Computed properties of Ba3CaSn2Sb4 (C2)

This crystal was modelled from Ba2SnBi2 (Immm; itself a constructed crystal) by replacing Bi by Sb, then replacing 25% of the Ba by Ca in an ordered pattern.

How was it computed?
We optimised the atoms and lattice with plane-wave PBEsol in VASP, keeping the symmetry. We then ran the hybrid HSE06 (VASP) on the result. For comparison we relaxed it with the machine-learned potential PET-MAD-S 1.6.

Computing times, on virtual CPUs of a shared Intel Xeon server
Method | k-points | One run
PBEsol (VASP) | 5×5×4 | not given
v2-sregTM (VASP) | 5×5×4 | not given
r2SCAN (GPAW) | 5×5×4 | 26 min on 8 CPUs
HSE06 (VASP) | 6×6×4 | not given
PET-MAD-S 1.6 | n/a | under 1 s on 1 CPU
One run is the wall time to compute the 10-atom cell from scratch, at fixed geometry with those k-points, plus any analysis of its bands, orbitals and charges, which differs between methods. HSE06 (VASP) takes its exact exchange from every second k-point along each axis.

HSE06 tends to make a metal's bands too wide and its moments too large, so a GGA is often nearer to measurement. The density of states is a broadened average over interpolated bands, and can be 20% or more from the value at the Fermi level itself.

Where are the atoms?
data_Ba3CaSn2Sb4
_symmetry_space_group_name_H-M 'C2'
_symmetry_Int_Tables_number 5
_cell_length_a 8.63
_cell_length_b 9.829
_cell_length_c 8.597
_cell_angle_alpha 90
_cell_angle_beta 114.2
_cell_angle_gamma 90
loop_
_atom_site_label
_atom_site_fract_x
_atom_site_fract_y
_atom_site_fract_z
Sn1 0.2434 0.995 0.2558
Ca1 0 0.7194 0
Ba1 0 0.2165 0.5
Ba2 0 0.2803 0
Ba3 0 0.7871 0.5
Sb1 0.3481 0.4964 0.1359
Sb2 0.1373 0.507 0.3386

What does the calculation predict?
Property | Method and value
Formation energy (eV/atom) | PBEsol gives −0.791, PET-MAD-S 1.6 gives −0.900
Volume per atom (Å³) | PBEsol gives 33.26, PET-MAD-S 1.6 gives 34.85
Bulk modulus (GPa) | PET-MAD-S 1.6 gives 32
Density of states within 0.4 eV of E_F (states/eV per atom) | PBEsol gives 0.45, HSE06 gives 0.31

It has no band gap in PBEsol, and the states at the Fermi level are mainly Sb p and Sn p. It has none in HSE06 either.

What is known of its stability?
At 0 K, PET-MAD-S 1.6 finds no imaginary vibration in a supercell of 80 atoms. Its PBEsol energy of mixing from Ba2SnSb2 and Ca2SnSb2 in the Immm structure is +21 meV/atom.